Relaxed crystal structures

LiV3O6(TeO3)2 (P-1), relaxed in r2SCAN:
{"group": "P-1", "cell": {"a": 6.21, "b": 7.192, "c": 10.635, "alpha": 92.18, "beta": 93.18, "gamma": 104.34}, "sites": [["Li", "2i", 0.2099, 0.2503, 0.3926], ["V", "2i", 0.3384, 0.7875, 0.7482], ["V", "2i", 0.3804, 0.8051, 0.0829], ["V", "2i", 0.3856, 0.7728, 0.4203], ["Te", "2i", 0.134, 0.1782, 0.7106], ["Te", "2i", 0.1694, 0.2191, 0.0936], ["O", "2i", 0.0908, 0.9047, 0.7098], ["O", "2i", 0.1466, 0.873, 0.3844], ["O", "2i", 0.1524, 0.9486, 0.0945], ["O", "2i", 0.1805, 0.5763, 0.7445], ["O", "2i", 0.2059, 0.6004, 0.0774], ["O", "2i", 0.275, 0.548, 0.409], ["O", "2i", 0.295, 0.2209, 0.5654], ["O", "2i", 0.3624, 0.2682, 0.9612], ["O", "2i", 0.3766, 0.8799, 0.9067], ["O", "2i", 0.3756, 0.2744, 0.2352], ["O", "2i", 0.4182, 0.8425, 0.5815], ["O", "2i", 0.4793, 0.8439, 0.2455]]}

MgV7O8 (Fm-3m), relaxed in r2SCAN:
{"group": "Fm-3m", "cell": {"a": 8.568}, "sites": [["Mg", "4a", 0, 0, 0], ["V", "4b", 0.5, 0.5, 0.5], ["V", "24d", 0, 0.25, 0.25], ["O", "8c", 0.25, 0.25, 0.25], ["O", "24e", 0.245, 0, 0]]}

MgV8O9 (C2/m), relaxed in r2SCAN:
{"group": "C2/m", "cell": {"a": 4.957, "b": 28.225, "c": 2.913, "beta": 120.52}, "sites": [["Mg", "2a", 0, 0, 0], ["V", "4g", 0, 0.1092, 0], ["V", "4g", 0, 0.2217, 0], ["V", "4g", 0, 0.3334, 0], ["V", "4g", 0, 0.4443, 0], ["O", "2d", 0, 0.5, 0.5], ["O", "4h", 0, 0.0527, 0.5], ["O", "4h", 0, 0.1656, 0.5], ["O", "4h", 0, 0.2776, 0.5], ["O", "4h", 0, 0.389, 0.5]]}

MgV8O9 (C2/m), relaxed in r2SCAN:
{"group": "C2/m", "cell": {"a": 5.04, "b": 3.091, "c": 22.722, "beta": 91.94}, "sites": [["Mg", "2a", 0, 0, 0], ["V", "4i", 0.0011, 0, 0.6676], ["V", "4i", 0.312, 0, 0.7784], ["V", "4i", 0.3431, 0, 0.1092], ["V", "4i", 0.3444, 0, 0.4446], ["O", "2c", 0, 0, 0.5], ["O", "4i", 0.0145, 0, 0.1654], ["O", "4i", 0.3243, 0, 0.9479], ["O", "4i", 0.3284, 0, 0.6115], ["O", "4i", 0.3433, 0, 0.277]]}

MgV8O9 (C2/m), relaxed in r2SCAN:
{"group": "C2/m", "cell": {"a": 12.901, "b": 9.395, "c": 2.918, "beta": 97.61}, "sites": [["Mg", "2a", 0, 0, 0], ["V", "4g", 0, 0.3299, 0], ["V", "4i", 0.3319, 0, 0.3402], ["V", "8j", 0.1685, 0.1667, 0.6479], ["O", "2d", 0, 0.5, 0.5], ["O", "4h", 0, 0.159, 0.5], ["O", "4i", 0.1641, 0, 0.1435], ["O", "8j", 0.1663, 0.3333, 0.1556]]}

MgV7O8 (C2/m), relaxed in r2SCAN:
{"group": "C2/m", "cell": {"a": 8.568, "b": 12.524, "c": 2.917, "beta": 95.21}, "sites": [["Mg", "2a", 0, 0, 0], ["V", "2b", 0, 0.5, 0], ["V", "4g", 0, 0.2468, 0], ["V", "8j", 0.2477, 0.375, 0.4851], ["O", "4e", 0.25, 0.25, 0], ["O", "4h", 0, 0.1189, 0.5], ["O", "4h", 0, 0.3736, 0.5], ["O", "4i", 0.2472, 0, 0.0164]]}

MgV8O9 (P-1), relaxed in r2SCAN:
{"group": "P-1", "cell": {"a": 2.918, "b": 9.393, "c": 12.845, "alpha": 90.11, "beta": 95.58, "gamma": 90.05}, "sites": [["Mg", "2i", 0.2351, 0.4178, 0.4169], ["V", "2i", 0.2232, 0.7471, 0.4151], ["V", "2i", 0.2379, 0.0874, 0.4168], ["V", "2i", 0.2438, 0.0837, 0.0838], ["V", "2i", 0.2435, 0.417, 0.0849], ["V", "2i", 0.2438, 0.75, 0.0833], ["V", "2i", 0.2743, 0.0829, 0.7505], ["V", "2i", 0.2862, 0.7493, 0.7516], ["V", "2i", 0.2871, 0.4161, 0.7516], ["O", "2i", 0.2125, 0.4174, 0.2528], ["O", "2i", 0.2212, 0.7504, 0.2493], ["O", "2i", 0.2221, 0.084, 0.2501], ["O", "2i", 0.2574, 0.0831, 0.9171], ["O", "2i", 0.2581, 0.4166, 0.9177], ["O", "2i", 0.258, 0.7497, 0.917], ["O", "2i", 0.2618, 0.7413, 0.5831], ["O", "2i", 0.2673, 0.0829, 0.5837], ["O", "2i", 0.2725, 0.4232, 0.5819]]}

MgV8O9 (Pmmn), relaxed in r2SCAN:
{"group": "Pmmn", "origin": 2, "cell": {"a": 3.111, "b": 4.239, "c": 26.564}, "sites": [["Mg", "2a", 0.25, 0.25, 0.0261], ["V", "2a", 0.25, 0.25, 0.1353], ["V", "2a", 0.25, 0.25, 0.2448], ["V", "2a", 0.25, 0.25, 0.3555], ["V", "2a", 0.25, 0.25, 0.4665], ["V", "2a", 0.25, 0.25, 0.5806], ["V", "2a", 0.25, 0.25, 0.6897], ["V", "2a", 0.25, 0.25, 0.8004], ["V", "2a", 0.25, 0.25, 0.912], ["O", "2b", 0.25, 0.75, 0.0286], ["O", "2b", 0.25, 0.75, 0.1434], ["O", "2b", 0.25, 0.75, 0.2544], ["O", "2b", 0.25, 0.75, 0.3646], ["O", "2b", 0.25, 0.75, 0.4758], ["O", "2b", 0.25, 0.75, 0.5885], ["O", "2b", 0.25, 0.75, 0.6994], ["O", "2b", 0.25, 0.75, 0.8096], ["O", "2b", 0.25, 0.75, 0.9204]]}
